Relaxed structures: amorphous Hf40Al35Zr25 oxynitride with 47% N

A learned potential made each cell by melting and quenching, and DFT then relaxed it at 0 K.

A cell of the glass, with its volume free (Al14Hf16N28O31Zr10), relaxed in r2SCAN+rVV10:
99
Lattice="10.7225 0 0 0 10.7225 0 0 0 10.7225" pbc="T T T"
O 0.15 8.296 0.102
N 1.897 5.772 0.255
Al 9.128 1.581 0.35
O 6.505 5.289 0.408
N 5.05 0.254 0.585
Al 10.367 10.009 0.596
Zr 2.967 0.612 0.675
N 5.307 7.848 0.722
N 7.738 2.59 0.945
Hf 1.926 7.696 0.882
Zr 3.314 4.315 0.956
N 9.705 5.157 0.971
Hf 9.244 7.19 1.179
O 10.174 0.851 1.537
O 7.23 9.722 1.528
Hf 5.805 1.872 1.754
N 3.771 2.339 1.778
N 3.009 9.404 1.828
N 1.46 3.786 2.057
Hf 8.169 4.335 2.13
O 9.668 9.083 2.1
Hf 5.184 9.53 2.133
O 3.952 5.548 2.316
Zr 5.699 6.495 2.309
O 1.694 0.766 2.484
O 0.614 7.126 2.609
N 7.839 6.374 2.714
O 6.187 3.857 2.8
Al 8.305 9.849 2.925
Hf 0.428 5.125 3.128
O 5.811 0.521 3.243
Al 10.567 0.804 3.28
Hf 2.432 2.461 3.308
O 8.741 0.792 3.549
Al 2.237 9.988 3.52
N 5.333 8.039 3.56
N 9.345 4.232 3.756
Al 0.375 8.256 4.09
N 0.458 10.104 4.323
Al 5.593 3.765 4.444
O 2.22 8.277 4.42
O 0.45 2.069 4.48
N 3.845 3.309 4.637
N 7.885 9.283 4.603
O 3.016 0.473 4.679
Zr 8.287 6.073 4.811
N 9.92 7.281 5.133
N 0.994 4.764 5.191
Zr 7.653 0.656 5.261
Al 10.134 3.443 5.284
Hf 6.047 8.693 5.305
N 6.43 2.403 5.379
O 6.304 5.099 5.417
Hf 4.489 1.509 5.792
Al 2.612 4.082 5.821
O 5.699 10.557 5.937
Hf 1.278 0.652 6.041
Al 2.775 8.167 6.067
O 9.091 2.092 6.218
Al 8.873 8.576 6.251
N 9.111 4.766 6.373
O 7.317 7.402 6.353
O 4.459 7.75 6.357
N 2.263 2.386 6.693
Hf 7.513 3.455 6.825
Hf 0.049 5.997 6.798
O 2.223 9.671 6.847
O 8.432 10.234 6.924
Zr 5.366 6.016 7.127
N 3.595 4.976 7.154
O 1.803 7.189 7.171
O 10.128 8.149 7.593
N 4.797 2.02 7.709
N 0.365 0.375 7.908
O 6.716 4.808 8.194
Hf 9.066 0.853 8.276
Hf 3.311 3.132 8.33
Hf 1.003 9.085 8.428
N 7.433 2.135 8.511
N 0.735 5.09 8.575
Hf 2.505 6.074 8.909
O 5.305 7.081 8.893
Zr 5.583 0.944 9.221
O 6.353 9.757 9.23
O 3.648 10.696 9.305
Al 0.866 1.373 9.387
N 2.549 8.092 9.611
O 3.811 4.651 9.702
N 10.139 2.441 9.776
Zr 4.474 8.857 9.79
Zr 7.009 3.641 9.938
O 2.215 2.385 9.978
N 8.96 10.615 10.146
Al 6.446 6.832 10.257
O 5.371 2.689 10.386
N 8.043 7.634 10.404
O 1.134 10.61 10.39
Zr 0.349 4.262 10.463
Al 7.617 9.409 10.482

A cell of the glass, with its volume free (Al14Hf16N28O31Zr10), relaxed in r2SCAN+rVV10:
99
Lattice="10.6444 0 0 0 10.6444 0 0 0 10.6444" pbc="T T T"
O 0.794 0.296 0.058
N 7.336 4.481 0.316
Hf 7.127 2.455 0.352
N 8.823 10.044 0.393
O 3.634 0.195 0.512
Hf 4.937 4.775 0.625
Hf 9.426 5.057 0.596
N 3.325 7.741 0.583
Al 6.941 6.776 0.731
O 5.016 2.676 0.833
Al 0.443 1.735 0.918
O 6.164 8.433 0.873
N 8.725 6.909 0.959
O 0.785 8.52 0.992
O 6.517 0.402 1.115
O 2.006 2.448 1.229
Al 9.593 8.487 1.219
N 2.936 4.86 1.514
Hf 1.716 6.751 1.55
Al 4.75 7.707 1.884
N 5.769 6.108 2.069
Zr 8.51 0.286 2.282
N 8.008 2.406 2.274
O 10.456 4.414 2.255
Hf 4.765 0.142 2.358
O 10.44 1.211 2.501
Zr 2.669 3.276 2.949
N 9.073 9.114 2.92
O 3.132 7.014 3.237
N 4.846 8.991 3.254
N 3.168 1.039 3.355
O 0.462 6.99 3.464
Zr 9.78 3.158 3.602
Al 6.737 5.821 3.602
N 5.879 0.75 3.948
O 4.394 3.346 4.005
O 7.768 4.416 4.102
Zr 1.39 0.596 4.243
Zr 6.999 2.47 4.218
N 1.148 2.605 4.307
Al 1.84 6.58 4.43
O 8.012 6.826 4.37
Al 3.832 8.114 4.473
Hf 9.647 8.176 4.552
O 5.502 5.711 4.901
N 8.643 1.631 4.962
O 2.463 5.036 4.984
Zr 6.208 9.669 5.138
O 10.58 10.024 5.212
O 10.127 4.407 5.309
O 2.223 8.034 5.329
Zr 4.245 1.499 5.358
Al 4.366 4.381 5.513
O 8.018 9.071 5.672
O 5.794 3 5.948
Hf 8.478 5.501 5.93
N 2.647 0.254 6.042
N 4.809 8.282 6.023
Hf 1.222 3.789 6.108
Al 9.654 0.644 6.152
Al 5.519 6.642 6.435
N 9.814 6.97 6.56
N 5.684 0.348 6.682
N 3.212 2.995 6.669
N 0.193 1.941 7.081
O 4.402 5.392 7.112
Hf 2.628 8.973 7.136
O 7.99 3.831 7.241
N 7.137 6.552 7.286
O 9.051 10.397 7.542
Hf 8.369 8.295 7.574
Hf 2.004 1.304 7.717
Hf 6.624 2.119 7.737
O 0.869 4.509 7.985
Al 3.98 3.907 8.173
O 2.062 7.248 8.159
Al 5.424 10.046 8.27
Zr 9.671 3.142 8.527
Hf 0.18 6.528 8.526
N 1.462 10.093 8.484
N 3.953 9.064 8.732
N 5.654 3.504 8.853
Hf 7.043 5.069 8.864
O 6.894 9.248 8.905
O 9.173 5.201 9.082
N 9.81 8.245 9.053
N 8.142 1.928 9.208
O 5.47 0.898 9.253
O 2.977 2.407 9.269
Hf 10.016 10.228 9.293
Zr 3.914 7.079 9.358
O 3.445 4.951 9.547
N 5.725 6.296 9.932
Al 4.223 1.622 10.26
N 10.505 3.054 10.41
Hf 2.279 9.556 10.407
Zr 1.787 4.07 10.486
N 0.737 5.874 10.576
Al 7.03 9.694 10.643

A cell of the glass, with its volume free (Al14Hf17N28O33Zr10), relaxed in r2SCAN+rVV10:
102
Lattice="10.8613 0 0 0 10.8613 0 0 0 10.8613" pbc="T T T"
N 9.198 8.026 0.134
O 10.75 1.918 0.163
O 4.861 2.323 0.342
Al 7.439 5.015 0.388
Al 4.375 5.321 0.37
Hf 8.377 9.771 0.605
Al 6.064 7.294 0.663
O 10.447 10.399 0.662
N 7.997 3.286 0.945
Zr 2.966 2.662 1.031
O 1.56 7.095 1.238
O 6.612 0.575 1.416
O 4.433 6.838 1.366
Hf 10.789 8.415 1.491
O 7.309 6.293 1.616
Al 10.764 0.95 1.694
O 6.724 8.714 1.735
O 4.775 4.248 1.846
Hf 0.607 5.306 1.788
O 1.685 1.159 1.892
Hf 5.947 2.551 2.103
N 2.063 3.951 2.428
O 4.159 9.623 2.369
Al 5.873 10.132 2.41
Zr 2.98 7.845 2.507
N 9.113 9.415 2.633
Al 8.874 2.992 2.655
N 10.165 6.934 2.829
N 4.319 1.658 3.025
N 1.409 9.223 3.034
N 9.764 1.41 3.123
N 10.264 4.124 3.088
Hf 8.018 7.581 3.194
Hf 2.711 0.034 3.288
O 7.32 3.08 3.585
Hf 3.666 4.787 3.559
Hf 0.865 2.888 4.104
Al 9.876 5.568 4.11
N 2.878 6.603 4.102
N 6.533 10.645 4.073
Zr 8.651 10.686 4.206
Al 5.143 0.936 4.533
N 8.152 5.767 4.565
Zr 0.106 8.28 4.604
O 1.628 1.05 4.705
O 5.292 4.485 4.787
O 6.452 7.846 4.771
Al 7.071 4.312 4.899
N 2.607 3.94 5.113
N 9.023 8.539 5.072
N 3.867 10.484 5.129
O 0.313 6.264 5.158
Al 1.933 5.685 5.574
Hf 5.487 9.312 5.728
O 5.624 1.978 5.821
N 0.072 3.286 5.909
O 0.534 9.78 5.979
O 8.977 0.492 6.233
Hf 4.231 3.381 6.319
Hf 7.947 7.097 6.28
Hf 2.278 0.069 6.461
N 7.621 3.651 6.556
O 6.566 10.516 6.913
Al 10.304 10.652 7.144
Zr 7.357 1.667 7.182
Hf 9.57 4.035 7.179
O 9.455 6.024 7.217
O 6.309 6.056 7.151
N 3.053 1.954 7.26
Al 1.226 2.668 7.288
N 2.369 5.945 7.288
N 4.888 8.535 7.566
N 0.686 0.991 7.789
Zr 4.251 6.537 7.767
O 2.402 9.363 7.806
O 4.525 4.463 7.95
N 8.1 8.073 8.104
O 8.976 2.498 8.488
O 0.559 3.837 8.497
Hf 6.558 4.525 8.479
N 5.958 2.425 8.606
Hf 6.704 9.349 8.608
O 10.512 9.747 8.674
Al 1.06 8.74 8.784
Al 3.959 1.653 8.87
O 0.485 7.15 9.055
Hf 9.294 6.921 9.238
Zr 1.646 5.465 9.294
N 4.762 0.045 9.401
Hf 3.825 9.111 9.408
N 8.373 5.051 9.536
O 3.36 6.963 9.544
N 7.79 10.734 9.715
Zr 0.796 0.505 9.79
O 2.523 1.682 10.028
Zr 6.301 1.15 10.211
O 5.682 8.46 10.225
O 1.876 9.52 10.228
Zr 9.614 3.47 10.268
N 5.907 5.531 10.314
O 2.951 4.464 10.652
N 0.039 4.997 10.796

A cell of the glass, with its volume free (Al14Hf16N28O31Zr10), relaxed in r2SCAN+rVV10:
99
Lattice="10.7774 0 0 0 10.7774 0 0 0 10.7774" pbc="T T T"
Hf 2.644 9.086 0.07
Al 5.324 2.944 0.183
O 10.077 10.136 0.735
O 7.38 10.541 0.706
O 9.684 3.801 0.879
O 9.643 7.032 1.008
N 3.507 5.75 1.149
N 3.57 10.57 1.052
Al 1.885 6.588 1.233
Zr 5.933 9.073 1.271
O 2.163 2.365 1.362
Al 8.109 3.113 1.413
Al 8.729 0.067 1.795
N 1.671 8.36 1.768
N 4.825 2.797 1.923
O 0.965 5.321 2.02
Al 4.335 1.032 2.2
Zr 3.108 4.175 2.259
Hf 9.711 5.379 2.342
Hf 10.405 8.51 2.264
N 7.562 4.594 2.484
N 8.322 1.685 2.56
O 6.876 7.922 2.717
O 5.714 0.118 2.815
O 4.4 8.299 2.776
Al 1.683 1.856 2.99
Al 5.978 3.747 3.014
Zr 2.86 9.502 3.237
N 8.95 9.753 3.278
O 3.002 0.804 3.404
O 0.161 1.25 3.513
O 4.669 4.816 3.585
Zr 5.415 6.692 3.663
N 9.903 7.076 3.715
Al 9.486 2.268 3.849
O 1.904 3.386 3.788
N 9.828 4.069 4.078
O 0.89 9.234 4.053
Hf 6.961 0.643 4.332
Zr 8.122 8.072 4.427
O 6.724 3.067 4.478
Al 8.02 4.523 4.518
O 1.933 6.358 4.689
N 7.251 6.194 4.911
Hf 10.312 10.568 4.874
Hf 0.913 4.571 5.094
O 6.535 9.563 5.081
O 3.315 9.682 5.235
N 8.828 1.215 5.355
Hf 0.561 7.584 5.438
N 4.821 7.236 5.518
O 5.676 1.278 5.846
Al 4.912 9.079 5.751
O 9.561 8.862 5.95
O 2.729 4.379 6.089
Al 6.583 2.858 6.289
O 8.197 3.849 6.289
N 0.489 0.278 6.607
N 10.769 5.999 6.608
Hf 3.275 6.311 6.645
O 0.313 3.277 6.717
Hf 6.496 6.293 6.91
O 5.787 4.262 7.114
N 1.901 7.976 7.079
Hf 2.189 10.226 7.244
Zr 9.661 1.58 7.307
O 4.587 9.713 7.41
N 7.345 8.155 7.545
Hf 9.516 4.692 7.582
Al 8.948 9.034 7.677
N 3.013 1.348 7.776
Zr 2.156 3.283 7.761
Hf 5.022 0.912 7.851
N 6.869 1.945 7.981
N 4.854 6.839 8.131
N 2.546 5.331 8.469
N 7.875 5.612 8.492
Hf 0.888 6.799 8.539
N 9.163 10.729 8.614
N 9.174 3 8.846
Hf 6.972 3.813 8.921
Hf 5.83 8.542 8.871
N 10.051 8.208 8.983
O 5.938 10.574 9.33
O 10.455 5.341 9.409
N 1.188 2.776 9.546
N 1.571 10.229 9.466
Hf 7.582 0.875 9.689
Al 10.478 9.906 9.732
Zr 3.939 6.01 9.835
O 4.381 1.95 9.859
Zr 8.592 7.023 9.936
O 5.311 4.473 10.037
Al 10.442 3.632 10.067
Zr 2.457 1.364 10.221
O 1.911 7.142 10.273
O 4.42 8.214 10.501
N 6.99 8.032 10.557
N 7.118 2.651 10.725

A cell of the glass, with its volume free (Al14Hf16N28O31Zr10), relaxed in r2SCAN+rVV10:
99
Lattice="10.6834 0 0 0 10.6834 0 0 0 10.6834" pbc="T T T"
O 1.518 6.035 0.005
N 9.523 2.388 0.322
Hf 5.659 6.981 0.261
Zr 8.318 4.018 0.368
Hf 3.019 1.688 0.748
O 4.415 4.927 0.694
Hf 10.476 7.136 0.946
O 4.429 10.518 0.864
N 1.721 3.287 0.996
Zr 6.231 1.39 1.081
O 6.809 5.466 1.233
N 3.96 7.658 1.166
Hf 8.088 9.29 1.25
Al 0.315 2.132 1.377
N 1.357 0.509 1.479
N 9.454 5.39 1.505
Hf 2.973 5.977 1.624
O 4.571 2.428 1.809
N 6.624 8.052 1.884
N 7.265 2.872 2.256
Hf 5.559 4.168 2.364
N 9.453 8.129 2.373
O 8.813 0.056 2.518
Hf 4.849 9.082 2.492
O 1.138 6.419 2.561
O 6.174 0.104 2.749
Hf 7.973 6.47 2.775
Al 8.645 1.766 2.899
N 10.269 2.612 3.035
Hf 10.646 4.673 3.132
Al 1.861 10.64 3.219
N 3.695 5.769 3.509
N 2.951 9.186 3.685
O 6.444 5.452 3.762
N 2.557 1.451 4.134
N 9.074 5.149 4.233
Hf 2.224 7.281 4.202
Zr 9.598 9.175 4.18
O 0.337 10.66 4.167
O 5.316 3.527 4.424
Al 6.645 0.4 4.457
O 5.458 8.759 4.482
O 7.91 1.765 4.591
O 8.195 7.474 4.635
Hf 0.676 2.051 4.692
Zr 7.499 3.835 4.76
O 1.148 4.073 4.791
Al 4.747 5.3 5.014
N 0.237 7.601 5.023
N 7.904 9.969 5.212
Hf 3.891 2.3 5.356
N 5.169 0.728 5.476
Al 9.476 6.441 5.617
Hf 3.999 9.75 5.606
O 3.582 4.304 6.119
Zr 6.878 8.295 6.061
N 2.71 7.04 6.154
N 5.783 6.264 6.307
N 10.455 1.777 6.521
Al 1.052 8.353 6.54
Zr 8.806 0.41 6.723
N 7.752 3.94 6.686
Zr 1.669 5.012 6.725
O 10.284 5.201 6.668
O 2.216 9.732 6.679
N 10.321 9.693 6.89
O 2.961 1.586 7.069
O 8.407 7.089 7.127
O 5.058 8.761 7.056
Hf 4.253 6.914 7.637
Zr 1.089 0.523 7.665
Hf 9.602 3.494 7.724
Hf 7.193 5.553 7.744
O 7.744 9.6 7.928
O 0.646 7.452 8.038
N 0.962 3.6 8.212
O 8.429 1.791 8.302
O 2.694 5.745 8.511
Al 3.744 1.392 8.625
Zr 9.817 8.731 8.781
O 5.084 0.27 8.869
O 8.631 4.72 9.141
N 5.59 5.729 9.099
O 3.345 8.196 9.09
Al 6.586 10.073 9.148
N 10.396 0.055 9.348
Al 1.837 7.316 9.407
N 2.553 0.306 9.598
N 3.739 2.894 9.648
Zr 2.008 4.148 9.776
Al 8.964 1.111 9.855
Al 5.105 4.103 9.881
O 5.743 8.695 9.859
Al 4.055 9.671 9.877
O 6.44 3.101 10.431
O 8.772 7.958 10.446
N 0.766 8.501 10.393
N 7.509 0.154 10.554
Al 1.085 10.282 10.554

A cell of the glass, with its volume free (Al15Hf16N29O33Zr11), relaxed in r2SCAN+rVV10:
104
Lattice="10.8819 0 0 0 10.8819 0 0 0 10.8819" pbc="T T T"
O 1.91 1.81 0.103
O 9.494 8.09 0.066
N 0.883 10.232 0.147
N 1.16 7.503 0.196
N 4.346 7.66 0.17
N 3.573 10.425 0.301
Al 7.84 10.658 0.261
Al 7.817 7.705 0.39
O 6.053 5.615 0.473
Zr 10.554 0.936 0.591
N 1.196 4.845 0.731
O 4.596 2.362 0.949
N 6.848 9.182 0.886
Hf 10.468 6.283 0.964
Al 3.259 1.193 1.084
Zr 7.663 4.522 1.055
Al 4.852 6.46 1.426
Zr 2.346 9.016 1.374
O 8.688 0.544 1.602
O 8.383 6.575 1.719
O 3.883 5.008 1.818
Al 4.742 3.514 2.33
O 9.149 3.588 2.273
Al 2.21 5.495 2.26
O 2.821 1.006 2.702
O 0.034 1.505 2.675
N 6.541 3.749 2.691
Zr 7.79 1.958 2.805
N 10.853 6.068 2.925
O 5.58 7.156 2.886
Hf 6.07 9.181 2.917
N 1.138 9.531 3.073
N 4.137 9.573 3.138
O 6.329 0.441 3.238
Hf 0.048 3.521 3.196
O 9.136 9.149 3.303
N 2.647 6.994 3.39
O 1.98 4.308 3.658
Zr 9.148 7.179 3.651
Hf 10.447 10.567 3.832
O 4.221 2.758 3.864
Hf 4.249 0.69 4.017
Al 4.352 6.812 4.205
Al 6.513 4.715 4.26
N 8.738 1.381 4.539
O 4.823 5.149 4.468
Zr 2.493 9.023 4.485
O 7.651 6.051 4.716
O 6.966 8.946 4.822
Zr 1.114 6.008 4.879
N 10.441 4.043 5.042
Al 3.46 3.88 5.076
N 10.108 6.774 5.417
Hf 7.458 10.824 5.401
O 7.143 3.618 5.477
O 3.108 10.787 5.5
N 4.511 7.986 5.616
O 5.62 0.575 5.793
N 10.509 10.121 5.848
Hf 9.043 2.971 5.933
O 2.817 5.454 6.088
N 1.605 7.813 6.061
Al 8.682 5.939 6.224
O 2.188 3.035 6.348
O 4.621 3.495 6.456
Hf 6.376 7.986 6.774
Zr 10.634 8.247 6.794
Zr 3.323 7.614 7.219
O 8.42 7.407 7.266
N 8.005 10.524 7.274
Zr 4.362 10.704 7.251
Hf 6.316 4.06 7.352
N 5.846 6.145 7.447
Al 0.953 2.676 7.544
N 9.995 2.319 7.584
N 8.495 4.736 7.652
Zr 10.098 0.187 7.762
Hf 3.288 4.291 7.799
O 2.785 9.504 8.147
O 1.154 1.033 8.199
N 5.331 8.931 8.24
N 7.084 2.332 8.297
O 10.638 6.675 8.588
O 10.865 9.315 8.587
Al 7.525 0.594 8.713
N 4.1 1.049 8.808
N 1.49 3.951 8.848
N 3.192 6.229 8.781
Al 8.816 6.283 8.819
N 4.998 4.153 9.119
Hf 8.857 3.2 9.244
Hf 2.306 0.056 9.481
Hf 5.283 6.232 9.46
Hf 1.397 5.999 9.597
O 7.378 7.008 9.704
N 9.082 0.373 9.823
Hf 5.581 2.356 9.908
O 6.436 0.272 10.112
Al 0.045 8.799 10.272
Hf 5.124 9.39 10.346
O 9.224 5.15 10.352
O 10.432 2.71 10.531
Al 1.194 3.349 10.548
N 7.43 2.885 10.871
